BeMn2O8 (P-3m1)

This crystal was modelled from MgMn2O8 (P-3m1; itself a constructed crystal) by replacing Mg by Be.

How was it computed?
r2SCAN+D3(BJ): meta-GGA DFT (our DFT code), gave the structure
HSE06+D3: hybrid DFT (VASP), relaxed for itself

Computing times, on virtual CPUs of a shared AMD EPYC server
Method | k-points | One run
r2SCAN+D3(BJ) (our DFT code) | 5×5×5 | 17 s on 1 CPU
r2SCAN+D3(BJ) (VASP) | 5×5×5 | not given
r2SCAN (Quantum ESPRESSO) | 5×5×5 | not given
HSE06+D3 (VASP) | 3×3×3 | not given
One run is the wall time to compute the 11-atom cell from scratch, at fixed geometry with those k-points, plus any analysis of its bands, orbitals and charges, which differs between methods. Semilocal runs correct the energies, forces and stresses of HSE06+D3 (VASP) for a coarse k-mesh, and a single run's time leaves them out.

A machine-learned potential finds that this structure, once disturbed, distorts and gains at least 10 meV per atom. The properties listed below are for a state with no moment on Mn. The formation energy's elemental references include antiferromagnetic fcc Mn. HSE06+D3 (VASP): In tests on layered crystals, this functional mostly had a layer's own lattice within 1%, but put the layers 2 to 3% too far apart. The HSE06+D3 k-mesh is coarse, which can put its gap about 0.05 eV off.

Where are the atoms?
The crystal is trigonal (P-3m1). Its primitive cell in JSON:
{"lattice_angstrom": [[5.1386, 0.0, 0.0], [-2.5693, 4.4502, 0.0], [0.0, 0.0, 5.9277]], "species": ["O", "O", "O", "O", "O", "O", "O", "O", "Be", "Mn", "Mn"], "fractional": [[0.3333, 0.6667, 0.533], [0.6667, 0.3333, 0.467], [0.1634, 0.8366, 0.1795], [0.8366, 0.1634, 0.8205], [0.1634, 0.3268, 0.1795], [0.8366, 0.6732, 0.8205], [0.6732, 0.8366, 0.1795], [0.3268, 0.1634, 0.8205], [0.0, 0.0, 0.0], [0.3333, 0.6667, 0.2686], [0.6667, 0.3333, 0.7314]]}

What does the calculation predict?
Property | Method and value
Band gap (eV) | r2SCAN+D3(BJ) gives 1.51, HSE06+D3 gives 2.56
Formation energy (eV/atom) | r2SCAN+D3(BJ) gives −1.323
Volume per atom (Å³) | r2SCAN+D3(BJ) gives 12.32, HSE06+D3 gives 13.10
Harmonic-mean electron mass (m_e) | r2SCAN+D3(BJ) gives 2.627

In r2SCAN+D3(BJ) the gap is indirect; the valence edge is mainly O p; the conduction edge is mainly Mn d and O p. The machine-learned potential MACE-MPA-0+D3(BJ) has no result, as it relaxes the crystal to another structure.

What is known of its stability?
At 0 K, r2SCAN+D3(BJ) finds it unstable, with imaginary vibration at the zone centre (down to 69i cm⁻¹).